Relaxed structures from a DFT study of Cl at the coincidence interface of Mo(110) with Ti-terminated TiN(111)

They can include metastable forms and reference structures, such as a clean host or a free molecule. Learned potentials proposed many of the starting structures, and made any amorphous part.

A periodic cell (ClMo83N39Ti52), relaxed in r2SCAN with the first 40 atoms held:
175
Lattice="7.2762 2.5725 0 -1.819 12.8626 0 1.4082 1.3979 23.1221" pbc="T T T"
N 3.259 3.461 18.85
N 6.189 3.461 18.849
N 0.016 13.747 18.849
N 1.681 6.017 18.855
N 4.643 6.024 18.851
N 7.595 6.029 18.851
N 3.031 8.578 18.867
N 5.992 8.583 18.862
N 7.358 11.148 18.868
N 1.496 11.155 18.86
N 4.421 11.15 18.865
N 2.935 13.741 18.851
N 5.852 13.734 18.855
Ti 1.846 2.611 20.042
Ti 4.768 2.605 20.049
Ti 3.209 5.189 20.025
Ti 6.176 5.189 20.032
Ti 1.546 7.737 20.031
Ti 4.521 7.745 20.024
Ti 7.502 7.755 20.022
Ti 2.92 10.304 20.05
Ti 5.861 10.306 20.041
Ti -0.001 10.304 20.053
Ti 1.472 12.885 20.053
Ti 4.369 12.88 20.054
Ti 5.852 15.462 20.052
Mo 3.229 3.897 22.427
Mo 5.931 3.897 22.409
Mo 2.426 6.517 22.389
Mo 5.132 6.501 22.402
Mo 7.82 6.482 22.423
Mo 1.534 9.121 22.399
Mo 4.26 9.118 22.399
Mo 6.982 9.105 22.392
Mo 0.562 11.66 22.371
Mo 3.323 11.675 22.378
Mo 6.073 11.687 22.39
Mo -0.437 14.193 22.389
Mo 2.311 14.204 22.375
Mo 5.072 14.217 22.37
Mo 0.971 1.249 1.491
Mo 0.071 3.83 1.524
Mo 2.79 3.827 1.514
Mo 5.517 3.826 1.506
Mo 1.911 6.402 1.508
Mo 4.628 6.403 1.518
Mo 0.993 8.98 1.47
Mo 3.729 8.977 1.482
Mo 6.46 8.973 1.491
Mo 0.065 11.549 1.47
Mo 2.797 11.553 1.463
Mo 5.533 11.554 1.468
Mo 1.88 14.115 1.486
Mo 4.609 14.117 1.471
Mo 1.902 2.548 3.729
Mo 4.629 2.543 3.713
Mo 0.996 5.122 3.725
Mo 3.727 5.118 3.724
Mo 6.453 5.113 3.719
Mo 0.087 7.696 3.704
Mo 2.812 7.693 3.713
Mo 5.544 7.694 3.726
Mo -0.822 10.266 3.693
Mo 1.912 10.264 3.7
Mo 4.636 10.268 3.695
Mo 0.989 12.837 3.703
Mo 3.722 12.837 3.699
Mo 5.537 15.409 3.711
Mo 1.919 6.415 5.944
Mo 4.652 6.413 5.945
Mo 1.005 8.989 5.927
Mo 3.735 8.979 5.941
Mo 6.461 8.99 5.934
Mo 0.101 11.559 5.935
Mo 2.826 11.559 5.932
Mo 5.555 11.554 5.934
Mo 1.925 14.129 5.948
Mo 4.653 14.131 5.938
Mo 1.013 1.269 5.956
Mo 2.834 3.835 5.95
Mo 5.56 3.846 5.962
Mo 0.11 3.853 5.971
Mo 0.986 5.113 8.146
Mo 0.125 7.705 8.14
Mo -0.791 10.283 8.139
Mo 1.949 10.279 8.133
Mo 4.658 10.28 8.126
Mo 4.673 2.547 8.181
Mo 1.931 2.554 8.187
Mo 3.733 5.142 8.167
Mo 6.477 5.11 8.183
Mo 2.824 7.705 8.158
Mo 5.549 7.706 8.166
Mo 1.035 12.85 8.168
Mo 3.765 12.858 8.162
Mo 5.584 15.418 8.183
Mo 2.913 11.6 10.346
Mo 1.072 1.289 10.407
Mo 2.882 3.805 10.364
Mo 5.585 3.848 10.401
Mo 4.635 6.377 10.358
Mo 7.3 6.361 10.393
Mo 3.722 8.978 10.374
Mo 6.389 8.971 10.362
Mo 0.988 9.058 10.364
Mo 0.211 11.578 10.366
Mo 5.589 11.567 10.358
Mo 2.004 14.152 10.398
Mo 4.757 14.166 10.384
Cl 1.613 5.906 10.985
Ti 1.807 2.594 12.729
Ti 4.706 2.594 12.723
Ti 3.282 5.166 12.744
Ti 6.18 5.167 12.737
Ti 1.666 7.755 12.729
Ti 1.416 12.876 12.73
Ti 4.345 12.87 12.734
Ti 5.787 15.455 12.723
Ti 0.253 5.159 12.841
Ti 4.65 7.756 12.754
Ti 0.017 10.294 12.751
Ti 2.987 10.299 12.753
Ti 5.966 10.31 12.764
N 3.253 1.736 13.929
N 1.759 4.328 13.915
N 4.693 4.316 13.925
N 7.609 4.315 13.928
N 0.205 6.904 13.922
N 3.152 6.901 13.896
N 6.084 6.886 13.943
N 1.554 9.452 13.918
N 4.507 9.468 13.923
N -0.001 12.017 13.928
N 2.932 12.021 13.927
N 5.877 12.027 13.931
N 4.352 14.595 13.927
Ti 3.211 3.462 15.126
Ti 6.142 3.455 15.127
Ti 1.689 6.046 15.148
Ti 4.63 6.045 15.13
Ti 7.562 6.03 15.146
Ti 0.121 8.596 15.133
Ti 3.068 8.605 15.13
Ti 6.014 8.619 15.142
Ti 1.5 11.166 15.126
Ti 4.445 11.17 15.134
Ti -0.027 13.738 15.124
Ti 2.902 13.738 15.123
Ti 5.836 13.737 15.126
N 1.788 2.596 16.385
N 4.713 2.595 16.385
N 3.188 5.169 16.384
N 6.127 5.167 16.387
N 1.618 7.741 16.391
N 4.566 7.742 16.39
N 7.521 7.742 16.39
N 0.058 10.309 16.396
N 2.998 10.308 16.395
N 5.943 10.314 16.4
N 1.472 12.88 16.392
N 4.4 12.883 16.396
N 5.822 15.457 16.39
Ti 4.688 4.313 17.649
Ti 3.116 6.873 17.644
Ti 6.07 6.879 17.644
Ti 1.558 9.436 17.647
Ti 4.497 9.437 17.648
Ti 7.444 9.441 17.647
Ti 1.745 4.31 17.653
Ti 7.63 4.312 17.656
Ti 0.045 12.019 17.653
Ti 2.97 12.016 17.651
Ti 5.899 12.013 17.651
Ti 1.467 14.602 17.654
Ti 4.396 14.597 17.654

A periodic cell (ClMo83N39Ti52), relaxed in r2SCAN with the first 40 atoms held:
175
Lattice="7.2762 2.5725 0 -1.819 12.8626 0 1.4082 1.3979 23.1221" pbc="T T T"
N 3.259 3.461 18.85
N 6.189 3.461 18.849
N 0.016 13.747 18.849
N 1.681 6.017 18.855
N 4.643 6.024 18.851
N 7.595 6.029 18.851
N 3.031 8.578 18.867
N 5.992 8.583 18.862
N 7.358 11.148 18.868
N 1.496 11.155 18.86
N 4.421 11.15 18.865
N 2.935 13.741 18.851
N 5.852 13.734 18.855
Ti 1.846 2.611 20.042
Ti 4.768 2.605 20.049
Ti 3.209 5.189 20.025
Ti 6.176 5.189 20.032
Ti 1.546 7.737 20.031
Ti 4.521 7.745 20.024
Ti 7.502 7.755 20.022
Ti 2.92 10.304 20.05
Ti 5.861 10.306 20.041
Ti -0.001 10.304 20.053
Ti 1.472 12.885 20.053
Ti 4.369 12.88 20.054
Ti 5.852 15.462 20.052
Mo 3.229 3.897 22.427
Mo 5.931 3.897 22.409
Mo 2.426 6.517 22.389
Mo 5.132 6.501 22.402
Mo 7.82 6.482 22.423
Mo 1.534 9.121 22.399
Mo 4.26 9.118 22.399
Mo 6.982 9.105 22.392
Mo 0.562 11.66 22.371
Mo 3.323 11.675 22.378
Mo 6.073 11.687 22.39
Mo -0.437 14.193 22.389
Mo 2.311 14.204 22.375
Mo 5.072 14.217 22.37
Mo 0.939 1.241 1.491
Mo 0.042 3.82 1.523
Mo 2.767 3.814 1.522
Mo 5.487 3.817 1.499
Mo 1.882 6.391 1.509
Mo 4.602 6.392 1.521
Mo 0.964 8.973 1.476
Mo 3.703 8.966 1.479
Mo 6.433 8.964 1.492
Mo 0.039 11.542 1.469
Mo 2.775 11.542 1.462
Mo 5.51 11.543 1.462
Mo 1.849 14.102 1.487
Mo 4.582 14.11 1.48
Mo 1.85 2.532 3.72
Mo 4.574 2.523 3.733
Mo 0.945 5.105 3.724
Mo 3.675 5.102 3.731
Mo 6.405 5.095 3.728
Mo 0.036 7.68 3.711
Mo 2.763 7.678 3.714
Mo 5.49 7.679 3.719
Mo 1.862 10.245 3.687
Mo -0.867 10.258 3.712
Mo 4.591 10.255 3.703
Mo 0.94 12.824 3.7
Mo 3.68 12.824 3.688
Mo 5.485 15.397 3.708
Mo 5.491 3.835 5.949
Mo 1.843 6.389 5.949
Mo 0.931 8.97 5.935
Mo 3.665 8.957 5.937
Mo 6.4 8.957 5.949
Mo 0.019 11.525 5.915
Mo 2.748 11.531 5.888
Mo 5.473 11.527 5.927
Mo 1.868 14.122 5.921
Mo 4.574 14.11 5.939
Mo 0.948 1.242 5.96
Mo 0.022 3.82 5.954
Mo 2.758 3.813 5.964
Mo 4.57 6.397 5.955
Mo 4.547 10.25 8.131
Mo 1.834 10.253 8.129
Mo 3.658 12.824 8.142
Mo 6.354 12.797 8.117
Mo 1.828 2.547 8.195
Mo 4.607 2.586 8.16
Mo 0.927 5.084 8.187
Mo 3.659 5.11 8.19
Mo 6.391 5.102 8.192
Mo -0.001 7.679 8.15
Mo 2.717 7.68 8.158
Mo 5.459 7.673 8.173
Mo 5.463 15.4 8.182
Cl 1.197 12.735 8.578
Mo 0.023 11.566 10.348
Mo 0.929 1.299 10.415
Mo 2.741 3.801 10.401
Mo 5.485 3.828 10.427
Mo 1.761 6.351 10.38
Mo 4.493 6.366 10.387
Mo 7.242 6.377 10.411
Mo 3.588 8.932 10.395
Mo 6.312 8.925 10.378
Mo 0.852 8.954 10.381
Mo 2.798 11.486 10.418
Mo 5.452 11.532 10.39
Mo 1.922 14.145 10.403
Mo 4.641 14.147 10.371
Ti 1.812 2.596 12.729
Ti 4.71 2.591 12.74
Ti 0.359 5.176 12.735
Ti 3.282 5.175 12.726
Ti 6.19 5.169 12.724
Ti 4.696 7.747 12.742
Ti 1.432 12.881 12.735
Ti 5.789 15.443 12.73
Ti 1.735 7.745 12.751
Ti 0.08 10.293 12.753
Ti 3.064 10.306 12.766
Ti 6.04 10.309 12.761
Ti 4.379 12.863 12.75
N 3.264 1.733 13.934
N 1.785 4.323 13.919
N 4.704 4.32 13.927
N 7.623 4.31 13.927
N 0.25 6.902 13.913
N 3.196 6.903 13.911
N 6.135 6.901 13.917
N 1.601 9.464 13.926
N 4.567 9.467 13.922
N 0.023 12.02 13.928
N 2.962 12.026 13.937
N 5.915 12.029 13.927
N 4.371 14.591 13.934
Ti 3.228 3.461 15.13
Ti 6.158 3.456 15.129
Ti 1.714 6.041 15.133
Ti 4.648 6.04 15.13
Ti 7.579 6.035 15.129
Ti 0.152 8.607 15.14
Ti 3.105 8.611 15.139
Ti 6.051 8.616 15.137
Ti 1.531 11.169 15.134
Ti 4.482 11.172 15.143
Ti -0.01 13.742 15.129
Ti 2.924 13.74 15.13
Ti 5.862 13.739 15.129
N 1.797 2.597 16.387
N 4.725 2.596 16.39
N 3.205 5.169 16.384
N 6.142 5.169 16.383
N 1.64 7.74 16.39
N 4.59 7.74 16.387
N 7.539 7.739 16.384
N 0.076 10.312 16.398
N 3.019 10.312 16.398
N 5.967 10.312 16.396
N 1.483 12.884 16.396
N 4.416 12.884 16.398
N 5.832 15.457 16.392
Ti 1.751 4.311 17.648
Ti 3.125 6.873 17.643
Ti 6.078 6.878 17.644
Ti 1.567 9.437 17.648
Ti 4.506 9.437 17.646
Ti 7.453 9.441 17.643
Ti 5.909 12.012 17.65
Ti 4.695 4.312 17.651
Ti 7.635 4.314 17.654
Ti 0.05 12.02 17.653
Ti 2.977 12.016 17.651
Ti 1.472 14.602 17.656
Ti 4.401 14.597 17.655

A periodic cell (ClMo84N39Ti52), relaxed in r2SCAN with the first 40 atoms held:
176
Lattice="7.2762 2.5725 0 -1.819 12.8626 0 1.4082 1.3979 23.1221" pbc="T T T"
N 3.259 3.461 18.85
N 6.189 3.461 18.849
N 0.016 13.747 18.849
N 1.681 6.017 18.855
N 4.643 6.024 18.851
N 7.595 6.029 18.851
N 3.031 8.578 18.867
N 5.992 8.583 18.862
N 7.358 11.148 18.868
N 1.496 11.155 18.86
N 4.421 11.15 18.865
N 2.935 13.741 18.851
N 5.852 13.734 18.855
Ti 1.846 2.611 20.042
Ti 4.768 2.605 20.049
Ti 3.209 5.189 20.025
Ti 6.176 5.189 20.032
Ti 1.546 7.737 20.031
Ti 4.521 7.745 20.024
Ti 7.502 7.755 20.022
Ti 2.92 10.304 20.05
Ti 5.861 10.306 20.041
Ti -0.001 10.304 20.053
Ti 1.472 12.885 20.053
Ti 4.369 12.88 20.054
Ti 5.852 15.462 20.052
Mo 3.229 3.897 22.427
Mo 5.931 3.897 22.409
Mo 2.426 6.517 22.389
Mo 5.132 6.501 22.402
Mo 7.82 6.482 22.423
Mo 1.534 9.121 22.399
Mo 4.26 9.118 22.399
Mo 6.982 9.105 22.392
Mo 0.562 11.66 22.371
Mo 3.323 11.675 22.378
Mo 6.073 11.687 22.39
Mo -0.437 14.193 22.389
Mo 2.311 14.204 22.375
Mo 5.072 14.217 22.37
Mo 0.954 1.245 1.483
Mo 0.055 3.825 1.512
Mo 2.774 3.824 1.505
Mo 5.5 3.821 1.495
Mo 1.895 6.397 1.497
Mo 4.616 6.398 1.508
Mo 0.98 8.977 1.463
Mo 3.716 8.974 1.47
Mo 6.446 8.971 1.481
Mo 0.051 11.546 1.458
Mo 2.785 11.549 1.454
Mo 5.521 11.55 1.457
Mo 1.865 14.11 1.472
Mo 4.593 14.113 1.462
Mo 1.877 2.54 3.706
Mo 4.601 2.542 3.698
Mo 0.967 5.114 3.707
Mo 3.699 5.111 3.707
Mo 6.429 5.111 3.707
Mo 0.061 7.688 3.687
Mo 2.789 7.687 3.69
Mo 5.514 7.688 3.702
Mo -0.85 10.261 3.673
Mo 1.884 10.26 3.678
Mo 4.611 10.26 3.684
Mo 0.965 12.833 3.687
Mo 3.697 12.834 3.681
Mo 5.509 15.406 3.692
Mo 0.977 1.266 5.931
Mo 0.05 3.828 5.938
Mo 2.781 3.828 5.937
Mo 5.516 3.833 5.934
Mo 1.864 6.393 5.909
Mo 4.607 6.395 5.921
Mo 0.969 8.978 5.888
Mo 3.698 8.976 5.908
Mo 6.422 8.969 5.922
Mo 0.077 11.562 5.895
Mo 2.793 11.56 5.909
Mo 5.518 11.551 5.9
Mo 1.889 14.129 5.927
Mo 4.611 14.134 5.907
Mo -0.799 10.335 8.05
Mo 2.739 7.631 8.067
Mo 0.029 7.69 8.121
Mo 5.477 7.673 8.144
Mo 1.907 10.266 8.112
Mo 4.605 10.267 8.101
Mo 0.999 12.869 8.136
Mo 3.736 12.864 8.12
Mo 5.543 15.442 8.144
Mo 1.883 2.547 8.171
Mo 4.619 2.554 8.157
Mo 0.936 5.095 8.156
Mo 3.677 5.09 8.157
Mo 6.422 5.111 8.165
Mo 5.742 11.911 10.243
Mo 3.444 8.617 10.287
Mo 0.948 8.986 10.341
Mo 2.785 11.647 10.291
Mo 0.165 11.656 10.347
Mo 1.03 1.293 10.394
Mo 2.762 3.808 10.394
Mo 5.536 3.838 10.399
Mo 1.777 6.3 10.367
Mo 4.551 6.296 10.377
Mo 7.274 6.371 10.389
Mo 6.39 8.908 10.353
Mo 1.968 14.169 10.383
Mo 4.688 14.24 10.361
Cl 4.552 10.312 11.232
Ti 1.811 2.598 12.727
Ti 4.708 2.597 12.729
Ti 0.339 5.174 12.743
Ti 3.268 5.171 12.727
Ti 6.182 5.178 12.731
Ti 1.432 12.877 12.741
Ti 5.8 15.464 12.731
Ti 1.708 7.731 12.77
Ti 4.669 7.738 12.774
Ti 0.049 10.308 12.777
Ti 4.366 12.886 12.763
Ti 2.961 10.287 12.863
Ti 6.076 10.335 12.896
N 3.261 1.736 13.931
N 1.775 4.322 13.918
N 4.697 4.318 13.922
N 7.616 4.314 13.927
N 3.182 6.895 13.922
N 6.123 6.897 13.925
N 0.013 12.028 13.943
N 4.363 14.59 13.927
N 0.249 6.875 13.954
N 1.553 9.441 13.973
N 4.549 9.452 13.97
N 2.954 12.028 13.952
N 5.89 12.053 13.967
Ti 3.225 3.456 15.128
Ti 6.149 3.453 15.126
Ti 1.707 6.034 15.141
Ti 4.642 6.03 15.135
Ti 7.573 6.032 15.132
Ti 1.514 11.175 15.148
Ti -0.019 13.744 15.128
Ti 2.91 13.737 15.132
Ti 5.85 13.742 15.14
Ti 0.143 8.605 15.173
Ti 3.084 8.598 15.172
Ti 6.043 8.594 15.174
Ti 4.463 11.169 15.168
N 1.794 2.597 16.388
N 4.721 2.596 16.389
N 3.202 5.163 16.389
N 6.137 5.166 16.386
N 1.634 7.732 16.41
N 4.582 7.734 16.398
N 7.535 7.733 16.395
N 0.064 10.315 16.415
N 3.006 10.31 16.415
N 5.955 10.31 16.416
N 1.476 12.888 16.402
N 4.406 12.888 16.407
N 5.827 15.461 16.396
Ti 1.747 4.308 17.649
Ti 3.126 6.869 17.65
Ti 6.075 6.875 17.65
Ti 4.694 4.31 17.654
Ti 7.632 4.313 17.655
Ti 1.562 9.439 17.659
Ti 4.502 9.436 17.66
Ti 7.451 9.439 17.653
Ti 0.047 12.024 17.658
Ti 2.974 12.017 17.659
Ti 5.901 12.014 17.662
Ti 1.469 14.603 17.657
Ti 4.397 14.601 17.657

A slab (ClMo84N39Ti52, net moment 7.1 μB), relaxed in r2SCAN with the first 40 atoms held:
176
Lattice="7.2762 2.5725 0 -1.819 12.8626 0 0 0 33.65" pbc="T T F"
N 1.835 0.884 12.577
N 0.319 3.456 12.578
N 3.259 3.461 12.578
N 6.189 3.461 12.577
N 1.681 6.017 12.583
N 4.643 6.024 12.578
N 0.082 8.575 12.595
N 3.031 8.578 12.595
N 5.992 8.583 12.59
N -1.424 11.161 12.583
N 1.496 11.155 12.588
N 4.421 11.15 12.592
N 2.935 13.741 12.579
Ti 1.846 2.611 13.77
Ti 4.768 2.605 13.777
Ti 0.226 5.182 13.75
Ti 3.209 5.189 13.752
Ti 6.176 5.189 13.76
Ti 1.546 7.737 13.759
Ti 4.521 7.745 13.751
Ti -0.001 10.304 13.781
Ti 2.92 10.304 13.777
Ti 5.861 10.306 13.769
Ti -1.424 12.889 13.78
Ti 1.472 12.885 13.781
Ti 4.369 12.88 13.781
Mo 1.382 1.33 16.116
Mo 5.931 3.897 16.137
Mo -0.294 6.532 16.12
Mo 2.426 6.517 16.117
Mo 5.132 6.501 16.129
Mo -1.203 9.114 16.118
Mo 1.534 9.121 16.127
Mo 4.26 9.118 16.127
Mo 0.562 11.66 16.099
Mo 3.323 11.675 16.106
Mo 2.311 14.204 16.103
Mo 5.072 14.217 16.098
Mo 0.544 3.909 16.151
Mo 3.229 3.897 16.155
Cl 0.172 8.617 4.69
Ti 1.791 2.601 6.503
Ti 4.729 2.602 6.499
Ti 0.259 5.148 6.504
Ti 3.189 5.173 6.501
Ti 6.133 5.174 6.499
Ti 1.663 7.741 6.498
Ti 4.589 7.754 6.508
Ti 0.103 10.34 6.501
Ti 3.068 10.339 6.512
Ti 5.972 10.322 6.503
Ti -1.431 12.893 6.505
Ti 1.509 12.896 6.505
Ti 4.425 12.911 6.509
N 0.342 1.744 7.641
N 3.276 1.745 7.642
N 1.744 4.315 7.641
N 4.68 4.318 7.636
N 0.196 6.887 7.615
N 3.151 6.881 7.639
N 6.075 6.888 7.639
N 1.593 9.46 7.617
N 4.521 9.452 7.645
N 0.054 12.049 7.644
N 2.99 12.034 7.649
N 5.93 12.034 7.623
N 4.394 14.609 7.646
Ti 1.681 6.032 8.848
Ti 1.823 0.882 8.858
Ti 0.29 3.458 8.857
Ti 3.228 3.461 8.855
Ti 6.164 3.456 8.856
Ti 4.624 6.03 8.852
Ti 0.136 8.598 8.851
Ti 3.074 8.599 8.851
Ti 6.019 8.604 8.851
Ti -1.398 11.169 8.855
Ti 1.534 11.167 8.854
Ti 4.48 11.171 8.86
Ti 2.938 13.745 8.861
N 1.789 2.598 10.117
N 4.722 2.601 10.119
N 0.242 5.169 10.115
N 3.185 5.17 10.113
N 6.126 5.172 10.116
N 1.625 7.739 10.115
N 4.572 7.74 10.114
N 0.079 10.309 10.119
N 3.016 10.31 10.121
N 5.96 10.31 10.118
N -1.441 12.888 10.119
N 1.489 12.886 10.121
N 4.423 12.885 10.123
Ti 0.354 1.743 11.387
Ti 3.289 1.743 11.388
Ti 1.744 4.31 11.38
Ti 4.691 4.313 11.385
Ti 0.168 6.869 11.375
Ti 3.117 6.873 11.374
Ti 6.071 6.879 11.377
Ti 1.561 9.44 11.379
Ti 4.499 9.439 11.377
Ti 0.051 12.023 11.382
Ti 2.977 12.019 11.382
Ti 5.905 12.016 11.381
Ti 4.4 14.6 11.385
Mo 2.363 2.642 18.342
Mo 5.093 2.642 18.331
Mo 0.579 7.798 18.343
Mo -0.345 10.375 18.319
Mo 2.39 10.374 18.323
Mo 5.124 10.372 18.331
Mo -1.271 12.936 18.322
Mo 1.461 12.941 18.316
Mo 4.196 12.945 18.316
Mo -0.367 2.646 18.351
Mo 1.465 5.224 18.371
Mo 4.185 5.222 18.363
Mo 3.304 7.797 18.357
Mo 6.024 7.798 18.369
Mo 1.463 1.36 20.56
Mo 0.562 3.933 20.572
Mo 3.288 3.932 20.569
Mo 6.013 3.932 20.565
Mo -0.351 6.514 20.569
Mo 2.379 6.512 20.572
Mo 5.109 6.508 20.573
Mo -1.255 9.085 20.556
Mo 1.471 9.086 20.56
Mo 4.197 9.087 20.565
Mo 0.561 11.654 20.552
Mo 3.292 11.655 20.553
Mo 2.374 14.224 20.556
Mo 5.106 14.225 20.553
Mo 5.109 2.65 22.796
Mo -0.349 2.651 22.801
Mo 2.38 2.65 22.799
Mo 1.47 5.224 22.801
Mo 4.199 5.224 22.802
Mo 0.56 7.798 22.798
Mo 3.289 7.798 22.799
Mo 6.018 7.797 22.8
Mo -0.35 10.369 22.791
Mo 2.378 10.37 22.793
Mo 5.108 10.37 22.795
Mo -1.258 12.939 22.793
Mo 1.469 12.94 22.792
Mo 4.197 12.941 22.791
Mo 1.471 1.363 25.035
Mo 0.562 3.936 25.04
Mo 3.291 3.935 25.039
Mo 6.019 3.935 25.037
Mo -0.351 6.512 25.04
Mo 2.379 6.511 25.041
Mo 5.108 6.51 25.041
Mo -1.26 9.085 25.035
Mo 1.468 9.085 25.036
Mo 4.196 9.085 25.038
Mo 0.56 11.656 25.032
Mo 3.288 11.657 25.033
Mo 2.38 14.226 25.034
Mo 5.109 14.227 25.032
Mo -0.345 2.652 27.163
Mo 2.383 2.651 27.163
Mo 5.111 2.65 27.162
Mo 1.472 5.225 27.163
Mo 4.201 5.225 27.163
Mo 0.557 7.798 27.162
Mo 3.287 7.798 27.162
Mo 6.017 7.798 27.163
Mo -0.352 10.369 27.161
Mo 2.376 10.37 27.161
Mo 5.104 10.37 27.162
Mo -1.256 12.941 27.161
Mo 1.47 12.941 27.161
Mo 4.197 12.941 27.16

A slab (ClMo84N39Ti52, net moment 7.1 μB), relaxed in r2SCAN with the first 40 atoms held:
176
Lattice="7.2762 2.5725 0 -1.819 12.8626 0 0 0 33.65" pbc="T T F"
N 1.835 0.884 12.577
N 0.319 3.456 12.578
N 3.259 3.461 12.578
N 6.189 3.461 12.577
N 1.681 6.017 12.583
N 4.643 6.024 12.578
N 0.082 8.575 12.595
N 3.031 8.578 12.595
N 5.992 8.583 12.59
N -1.424 11.161 12.583
N 1.496 11.155 12.588
N 4.421 11.15 12.592
N 2.935 13.741 12.579
Ti 1.846 2.611 13.77
Ti 4.768 2.605 13.777
Ti 0.226 5.182 13.75
Ti 3.209 5.189 13.752
Ti 6.176 5.189 13.76
Ti 1.546 7.737 13.759
Ti 4.521 7.745 13.751
Ti -0.001 10.304 13.781
Ti 2.92 10.304 13.777
Ti 5.861 10.306 13.769
Ti -1.424 12.889 13.78
Ti 1.472 12.885 13.781
Ti 4.369 12.88 13.781
Mo 1.382 1.33 16.116
Mo 5.931 3.897 16.137
Mo -0.294 6.532 16.12
Mo 2.426 6.517 16.117
Mo 5.132 6.501 16.129
Mo -1.203 9.114 16.118
Mo 1.534 9.121 16.127
Mo 4.26 9.118 16.127
Mo 0.562 11.66 16.099
Mo 3.323 11.675 16.106
Mo 2.311 14.204 16.103
Mo 5.072 14.217 16.098
Mo 0.544 3.909 16.151
Mo 3.229 3.897 16.155
Cl 5.917 12.031 4.654
Ti 1.799 2.606 6.501
Ti 4.74 2.599 6.503
Ti 0.249 5.186 6.503
Ti 3.192 5.176 6.499
Ti 6.132 5.181 6.502
Ti 1.659 7.738 6.509
Ti 4.594 7.76 6.503
Ti 0.104 10.324 6.479
Ti 3.02 10.315 6.513
Ti 5.983 10.318 6.482
Ti -1.431 12.91 6.509
Ti 1.513 12.885 6.506
Ti 4.438 12.893 6.484
N 0.343 1.748 7.638
N 3.28 1.743 7.636
N 1.741 4.319 7.635
N 4.681 4.318 7.634
N 0.198 6.89 7.638
N 3.14 6.888 7.636
N 6.078 6.891 7.638
N 1.587 9.454 7.639
N 4.527 9.463 7.634
N 0.051 12.035 7.635
N 2.992 12.027 7.641
N 4.398 14.607 7.638
N 5.928 12.03 7.651
Ti 1.824 0.885 8.856
Ti 0.292 3.458 8.853
Ti 3.229 3.459 8.853
Ti 6.166 3.46 8.855
Ti 1.684 6.029 8.855
Ti 4.623 6.031 8.853
Ti 0.14 8.594 8.856
Ti 3.078 8.597 8.856
Ti 6.016 8.603 8.853
Ti -1.402 11.176 8.854
Ti 1.532 11.169 8.855
Ti 4.468 11.164 8.858
Ti 2.941 13.745 8.856
N 1.79 2.599 10.114
N 4.723 2.599 10.116
N 0.241 5.168 10.114
N 3.186 5.169 10.114
N 6.128 5.171 10.113
N 1.625 7.738 10.118
N 4.571 7.74 10.116
N 0.077 10.31 10.119
N 3.016 10.31 10.121
N 5.957 10.312 10.118
N -1.44 12.889 10.117
N 1.49 12.887 10.12
N 4.423 12.884 10.117
Ti 0.354 1.742 11.386
Ti 3.289 1.742 11.387
Ti 1.744 4.31 11.381
Ti 4.69 4.313 11.383
Ti 0.167 6.869 11.377
Ti 3.117 6.874 11.376
Ti 6.07 6.878 11.377
Ti 1.562 9.442 11.38
Ti 4.501 9.439 11.38
Ti 0.05 12.023 11.383
Ti 2.977 12.021 11.382
Ti 5.905 12.016 11.38
Ti 4.399 14.6 11.385
Mo 2.364 2.643 18.342
Mo 5.094 2.643 18.331
Mo 0.58 7.799 18.343
Mo -0.345 10.376 18.318
Mo 2.391 10.376 18.323
Mo 5.125 10.374 18.331
Mo -1.27 12.937 18.322
Mo 1.462 12.942 18.317
Mo 4.196 12.946 18.316
Mo -0.366 2.647 18.351
Mo 1.467 5.226 18.371
Mo 4.186 5.223 18.363
Mo 3.305 7.798 18.357
Mo 6.025 7.799 18.369
Mo 1.465 1.362 20.56
Mo 0.563 3.935 20.572
Mo 3.289 3.934 20.57
Mo 6.014 3.934 20.565
Mo -0.35 6.516 20.569
Mo 2.38 6.514 20.572
Mo 5.111 6.511 20.573
Mo -1.254 9.087 20.556
Mo 1.473 9.088 20.56
Mo 4.199 9.089 20.565
Mo 0.563 11.656 20.552
Mo 3.294 11.658 20.553
Mo 2.376 14.226 20.556
Mo 5.107 14.227 20.553
Mo -0.347 2.654 22.802
Mo 2.383 2.653 22.799
Mo 5.111 2.653 22.796
Mo 1.472 5.228 22.801
Mo 4.201 5.227 22.802
Mo 0.562 7.801 22.798
Mo 3.291 7.801 22.799
Mo 6.02 7.801 22.8
Mo -0.348 10.372 22.791
Mo 2.381 10.373 22.793
Mo 5.109 10.373 22.795
Mo -1.256 12.943 22.794
Mo 1.472 12.943 22.792
Mo 4.2 12.944 22.791
Mo 1.474 1.367 25.035
Mo 0.564 3.94 25.04
Mo 3.293 3.939 25.039
Mo 6.022 3.939 25.037
Mo -0.348 6.515 25.039
Mo 2.381 6.514 25.04
Mo 5.11 6.513 25.041
Mo -1.258 9.089 25.034
Mo 1.47 9.089 25.036
Mo 4.199 9.089 25.038
Mo 0.563 11.66 25.032
Mo 3.291 11.661 25.033
Mo 2.383 14.23 25.034
Mo 5.111 14.231 25.032
Mo -0.342 2.656 27.162
Mo 2.386 2.655 27.163
Mo 5.114 2.655 27.162
Mo 1.474 5.229 27.163
Mo 4.204 5.229 27.163
Mo 0.56 7.802 27.162
Mo 3.29 7.802 27.162
Mo 6.02 7.802 27.162
Mo -0.349 10.374 27.161
Mo 2.379 10.374 27.161
Mo 5.107 10.375 27.162
Mo -1.254 12.945 27.161
Mo 1.473 12.945 27.161
Mo 4.2 12.945 27.16
